Relaxed surfaces of MnGeO4 (Pmn21)

Miller indices refer to the conventional cell with roughly a = 2.9 Å, b = 8.8 Å, c = 4.4 Å. A slab's termination, or an adsorbate's site, needn't be the most stable one. Unless it was free, the lattice is the bulk crystal's, which may come from another functional.

A (010) slab (4 Ge, 4 Mn and 16 O atoms), relaxed in r2SCAN+U:
24
Lattice="2.8742 0 0 0 4.4012 0 0 0 31.4032" pbc="T T F"
O 1.437 0.632 7.01
Ge 0 0.119 7.99
O 1.437 3.44 8.742
O 0 1.326 9.356
Mn 1.437 2.238 10.185
O 0 3.127 10.998
O 1.437 0.911 11.566
Mn 0 0.03 12.39
O 1.437 3.544 13.232
O 0 1.348 13.76
Ge 1.437 2.217 14.595
O 0 3.075 15.445
O 1.437 0.874 15.958
Ge 0 0.016 16.808
O 1.437 3.548 17.643
O 0 1.343 18.171
Mn 1.437 2.23 19.013
O 0 3.111 19.838
O 1.437 0.926 20.405
Mn 0 0.038 21.218
O 1.437 3.527 22.047
O 0 1.239 22.661
Ge 1.437 2.32 23.412
O 0 2.832 24.393

A (021) slab (8 Ge, 8 Mn and 32 O atoms, net moment 0.5 μB), relaxed in r2SCAN+U with the first 20 atoms held:
48
Lattice="2.8742 0 0 0 12.4539 0 0 0 26.049" pbc="T T F"
O 1.437 0.44 11.474
Mn 1.437 2.332 11.471
O 1.437 4.238 11.458
Ge 0 5.441 11.462
O 1.437 6.651 11.46
Ge 1.437 8.561 11.457
O 1.437 10.466 11.459
Mn 0 11.682 11.461
O 0 2.345 12.682
O 0 8.557 12.666
O 0 5.442 13.367
O 0 11.668 13.367
O 1.437 1.122 14.573
Mn 0 2.339 14.574
O 1.437 3.551 14.588
Mn 1.437 5.443 14.584
O 1.437 7.349 14.572
Ge 0 8.552 14.576
O 1.437 9.761 14.574
Ge 1.437 11.671 14.57
O 0 5.48 7.126
O 0 11.656 7.169
O 1.437 1.155 8.167
O 1.437 3.475 8.161
Ge 1.437 5.467 8.218
O 1.437 7.416 8.208
O 1.437 9.766 8.212
Mn 1.437 11.669 8.289
Mn 0 8.589 8.414
Ge 0 2.32 8.452
O 0 5.426 9.561
O 0 11.706 9.592
O 0 2.332 10.244
O 0 8.56 10.249
O 0 5.46 15.788
O 0 11.658 15.793
O 0 2.315 16.475
O 0 8.571 16.469
Mn 0 5.474 17.63
Ge 0 11.658 17.598
Ge 1.437 2.369 17.817
O 1.437 4.294 17.845
Mn 1.437 8.542 17.772
O 1.437 0.359 17.859
O 1.437 6.651 17.874
O 1.437 10.492 17.875
O 0 2.336 18.9
O 0 8.556 18.897

A (031) slab (10 Ge, 10 Mn and 40 O atoms, net moment 0.9 μB), relaxed in r2SCAN+U with the first 25 atoms held:
60
Lattice="2.8742 0 0 0 15.873 0 0 0 27.638" pbc="T T F"
Mn 0 15.269 11.375
O 1.437 14.075 11.612
O 0 2.691 11.961
O 0 5.863 12.026
Ge 1.437 12.207 11.983
O 1.437 10.335 12.361
Ge 0 9.149 12.601
O 1.437 7.969 12.833
Mn 1.437 6.102 13.219
O 0 12.441 13.17
O 0 15.629 13.247
O 1.437 4.247 13.594
Mn 0 3.057 13.818
O 1.437 1.863 14.055
O 0 6.352 14.404
Ge 1.437 15.868 14.426
O 0 9.524 14.468
O 1.437 13.996 14.804
Ge 0 12.81 15.043
O 1.437 11.63 15.275
O 0 0.229 15.612
O 0 3.417 15.69
Mn 1.437 9.763 15.661
O 1.437 7.908 16.036
Mn 0 6.718 16.261
O 0 14.429 7.174
O 1.437 2.95 7.282
O 1.437 0.651 7.786
Ge 0 1.94 7.768
O 0 8.331 8.342
Mn 1.437 14.7 8.266
O 1.437 12.769 8.574
O 1.437 10.46 9.025
Mn 0 11.657 8.997
Ge 1.437 8.551 9.408
O 0 14.941 9.542
O 0 2.172 9.591
O 1.437 6.544 9.74
O 1.437 4.272 10.259
Ge 0 5.499 10.277
O 0 8.755 10.735
Mn 1.437 2.404 10.792
O 0 11.972 10.793
O 1.437 0.594 11.189
O 1.437 5.552 16.456
O 0 9.998 16.849
O 0 13.179 16.906
Ge 1.437 3.738 16.981
Ge 0 0.57 17.391
O 1.437 1.749 17.43
O 1.437 15.338 17.88
O 0 3.914 18.055
O 0 7.065 18.11
Mn 1.437 13.406 18.185
Mn 0 10.363 18.704
O 1.437 11.566 18.703
O 1.437 9.22 19.23
O 0 13.65 19.284
Ge 1.437 7.377 19.387
O 0 7.147 20.466

A (001) slab (6 Ge, 6 Mn and 24 O atoms), relaxed in r2SCAN+U with the first 15 atoms held:
36
Lattice="2.8742 0 0 0 8.8101 0 0 0 27.011" pbc="T T F"
O 0 0.247 11.069
O 1.437 2.452 11.541
O 1.437 6.856 11.542
Ge 0 3.3 12.394
Mn 0 7.716 12.403
O 1.437 4.157 13.248
O 1.437 8.563 13.269
O 0 1.954 13.743
O 0 6.359 13.742
Mn 1.437 1.094 14.604
Ge 1.437 5.51 14.595
O 0 4.653 15.448
O 0 0.247 15.47
O 1.437 2.452 15.942
O 1.437 6.856 15.943
O 1.437 2.696 7.019
O 1.437 7.03 7.119
Ge 0 3.212 7.997
Mn 0 7.659 8.041
O 1.437 4.287 8.777
O 1.437 8.681 8.799
O 0 1.988 9.356
O 0 6.421 9.378
Mn 1.437 1.085 10.194
Ge 1.437 5.503 10.193
O 0 4.657 11.035
Ge 0 3.279 16.799
Mn 0 7.711 16.806
O 1.437 4.203 17.62
O 1.437 8.605 17.638
O 0 2.084 18.215
O 0 6.482 18.216
Mn 1.437 1.034 18.962
Ge 1.437 5.419 18.985
O 0 0.405 19.887
O 0 4.91 19.967
